Relaxed crystal structures

Sc2TiO5 (Pnma), relaxed in r2SCAN:
{"group": "Pnma", "cell": {"a": 9.856, "b": 3.473, "c": 10.826}, "sites": [["Sc", "4c", 0.1317, 0.25, 0.2258], ["Sc", "4c", 0.1317, 0.25, 0.5553], ["Ti", "4c", 0.162, 0.25, 0.8868], ["O", "4c", -0.0132, 0.25, 0.8503], ["O", "4c", 0.2297, 0.25, 0.0516], ["O", "4c", 0.242, 0.25, 0.7285], ["O", "4c", 0.2607, 0.25, 0.3886], ["O", "4c", 0.498, 0.25, 0.106]]}

La2HfO5 (Pnma), relaxed in r2SCAN:
{"group": "Pnma", "cell": {"a": 11.179, "b": 3.945, "c": 11.897}, "sites": [["La", "4c", 0.1101, 0.25, 0.2212], ["La", "4c", 0.1324, 0.25, 0.5629], ["Hf", "4c", 0.179, 0.25, 0.8821], ["O", "4c", 0.0118, 0.25, 0.8403], ["O", "4c", 0.2304, 0.25, 0.046], ["O", "4c", 0.2642, 0.25, 0.3857], ["O", "4c", 0.2632, 0.25, 0.7327], ["O", "4c", 0.4966, 0.25, 0.1023]]}

Sc2ZrO5 (Pnma), relaxed in r2SCAN:
{"group": "Pnma", "cell": {"a": 10.418, "b": 3.423, "c": 12.008}, "sites": [["Sc", "4c", 0.1524, 0.25, 0.1687], ["Sc", "4c", 0.1226, 0.25, 0.5256], ["Zr", "4c", 0.1693, 0.25, 0.8474], ["O", "4c", -0.0191, 0.25, 0.8401], ["O", "4c", 0.2151, 0.25, 0.0115], ["O", "4c", 0.2281, 0.25, 0.6834], ["O", "4c", 0.2251, 0.25, 0.3445], ["O", "4c", 0.4661, 0.25, 0.0778]]}

Y2ZrO5 (Pnma), relaxed in r2SCAN:
{"group": "Pnma", "cell": {"a": 10.643, "b": 3.728, "c": 11.495}, "sites": [["Y", "4c", 0.1305, 0.25, 0.2283], ["Y", "4c", 0.1295, 0.25, 0.5614], ["Zr", "4c", 0.1601, 0.25, 0.8928], ["O", "4c", -0.0182, 0.25, 0.8512], ["O", "4c", 0.2363, 0.25, 0.0562], ["O", "4c", 0.2417, 0.25, 0.7344], ["O", "4c", 0.2618, 0.25, 0.3937], ["O", "4c", 0.5006, 0.25, 0.1056]]}
